Relaxed structures from a DFT study of gaseous Mo(EtCp)2H; name: bis(ethylcyclopentadienyl)hydridomolybdenum

They can include metastable forms and fragments. An ion may have rearranged or come apart. Learned potentials proposed many of the starting structures.

The neutral form of Mo(EtCp)2H (14 C, 19 H and 1 Mo atoms, doublet), relaxed in ωB97X-D3(BJ):
34
pbc="F F F"
Mo -0.725 -0.622 -0.237
C -2.413 0.403 0.922
C -1.258 0.532 1.75
C -0.706 1.834 2.27
C 0.768 1.793 2.659
C -0.8 -0.774 2.068
C -1.673 -1.725 1.445
C -2.685 -0.992 0.736
H -2.997 1.234 0.527
H -0.877 2.613 1.51
H -1.312 2.118 3.149
H 1.385 1.49 1.799
H 0.951 1.079 3.477
H 1.109 2.782 3.002
H 0.066 -1.01 2.684
H -1.611 -2.808 1.543
H -3.536 -1.415 0.204
C -0.566 -0.441 -2.515
C 0.779 -0.398 -2.041
C 1.762 0.707 -2.326
C 2.907 0.818 -1.323
C 1.04 -1.614 -1.354
C -0.141 -2.424 -1.403
C -1.142 -1.698 -2.134
H -1.052 0.345 -3.092
H 1.211 1.659 -2.38
H 2.173 0.528 -3.336
H 3.567 1.662 -1.576
H 3.525 -0.093 -1.312
H 2.514 0.976 -0.307
H 1.98 -1.883 -0.875
H -0.238 -3.434 -1.006
H -2.135 -2.056 -2.401
H 0.132 0.814 -0.13

The cation of Mo(EtCp)2H (14 C, 19 H and 1 Mo atoms, charge +1, triplet), relaxed in ωB97X-D3(BJ):
34
pbc="F F F"
Mo -0.185 -0.925 0.311
C -1.81 -0.029 1.663
C -0.58 0.589 2.024
C -0.231 2.051 1.945
C -0.805 2.773 0.727
C 0.279 -0.449 2.515
C -0.429 -1.686 2.478
C -1.718 -1.429 1.942
H -2.682 0.478 1.249
H -0.598 2.527 2.87
H 0.866 2.149 1.966
H -1.905 2.727 0.703
H -0.42 2.337 -0.21
H -0.522 3.835 0.74
H 1.286 -0.3 2.903
H -0.043 -2.656 2.792
H -2.504 -2.167 1.78
C -0.574 -0.315 -1.884
C 0.734 -0.883 -1.832
C 2.017 -0.227 -2.264
C 2.087 1.273 -1.987
C 0.578 -2.251 -1.419
C -0.804 -2.518 -1.237
C -1.519 -1.315 -1.514
H -0.815 0.71 -2.163
H 2.118 -0.412 -3.347
H 2.859 -0.748 -1.782
H 3.047 1.682 -2.332
H 2 1.48 -0.908
H 1.291 1.824 -2.511
H 1.395 -2.96 -1.281
H -1.241 -3.468 -0.929
H -2.601 -1.187 -1.465
H 1.432 -0.509 0.455

The anion of Mo(EtCp)2H (14 C, 19 H and 1 Mo atoms, charge -1, singlet), relaxed in ωB97X-D3(BJ):
34
pbc="F F F"
Mo -0.523 0.311 -0.623
C -2.338 1.206 0.445
C -1.348 0.917 1.439
C -0.788 1.939 2.398
C 0.558 1.561 3.015
C -1.077 -0.487 1.455
C -1.893 -1.081 0.432
C -2.672 -0.04 -0.188
H -2.801 2.175 0.264
H -0.693 2.897 1.862
H -1.528 2.099 3.207
H 1.286 1.36 2.214
H 0.475 0.653 3.634
H 0.943 2.371 3.659
H -0.44 -1.018 2.161
H -1.935 -2.145 0.197
H -3.416 -0.174 -0.974
C 1.214 0.716 -2.054
C 1.253 -0.662 -1.673
C 2.423 -1.395 -1.075
C 2.022 -2.456 -0.05
C 0.011 -1.227 -2.132
C -0.761 -0.195 -2.777
C -0.003 1.024 -2.739
H 2.003 1.434 -1.828
H 3.079 -0.652 -0.591
H 3.028 -1.87 -1.877
H 2.905 -2.946 0.396
H 1.401 -3.242 -0.513
H 1.419 -1.981 0.74
H -0.283 -2.272 -2.028
H -1.734 -0.323 -3.251
H -0.273 1.975 -3.196
H 0.487 1.526 0.05
